Relaxed structures from a DFT study of one Co atom on free-standing monolayer h-BN with a single B vacancy, at 4% biaxial tension

They can include metastable forms and reference structures, such as a clean host or a free molecule. Learned potentials proposed many of the starting structures, and made any amorphous part.

A slab (B35CoN36, net moment 2 μB), relaxed in r2SCAN+rVV10:
72
Lattice="15.5963 0 0 -7.7981 13.5068 0 0 0 14" pbc="T T F"
Co -0.001 0 0.031
B 5.244 0.002 0.018
B 7.797 0.003 0.018
B 10.35 0.002 0.018
N 2.62 1.513 0.018
N 5.214 1.505 0.018
N 7.797 1.504 0.018
N 10.379 1.505 0.018
N 12.974 1.513 0.018
N -0.001 1.775 0.02
B 3.912 2.26 0.018
B 6.504 2.257 0.018
B 9.09 2.257 0.018
B 11.681 2.26 0.018
B -1.336 2.355 0.019
B 1.334 2.355 0.019
N -1.331 3.829 0.018
N 1.328 3.829 0.018
N 3.91 3.765 0.018
N 6.502 3.755 0.018
N 9.092 3.755 0.018
N 11.684 3.765 0.018
B -0.001 4.549 0.018
B 2.623 4.541 0.018
B 5.205 4.505 0.018
B 7.797 4.502 0.018
B 10.388 4.505 0.018
B 12.971 4.541 0.018
N -2.609 6.024 0.018
N -0.001 6.03 0.018
N 2.606 6.024 0.018
N 5.2 6.002 0.018
N 7.797 5.998 0.018
N 10.394 6.002 0.018
B 6.499 6.745 0.018
B 9.095 6.745 0.018
B -1.304 6.767 0.018
B 1.302 6.767 0.018
B 3.9 6.752 0.018
B 11.693 6.752 0.018
N -3.886 8.237 0.018
N 3.883 8.237 0.018
N 6.492 8.238 0.018
N 9.102 8.238 0.018
N -1.297 8.257 0.018
N 1.294 8.257 0.018
B -2.591 8.995 0.018
B -0.001 9.005 0.018
B 2.588 8.995 0.018
B 5.176 8.964 0.018
B 7.797 8.988 0.018
B 10.418 8.964 0.018
N -5.148 10.441 0.018
N 5.145 10.441 0.018
N -2.577 10.492 0.018
N -0.001 10.501 0.018
N 2.575 10.492 0.018
N 7.797 10.48 0.018
B -6.428 11.173 0.019
B -3.86 11.233 0.018
B 3.858 11.233 0.018
B 6.425 11.173 0.019
B -1.288 11.252 0.018
B 1.285 11.252 0.018
N -6.262 12.619 0.02
N 6.26 12.619 0.02
N -3.819 12.744 0.018
N 3.816 12.744 0.018
N -1.279 12.753 0.018
N 1.276 12.753 0.018
B -5.093 13.486 0.019
B 5.09 13.486 0.019
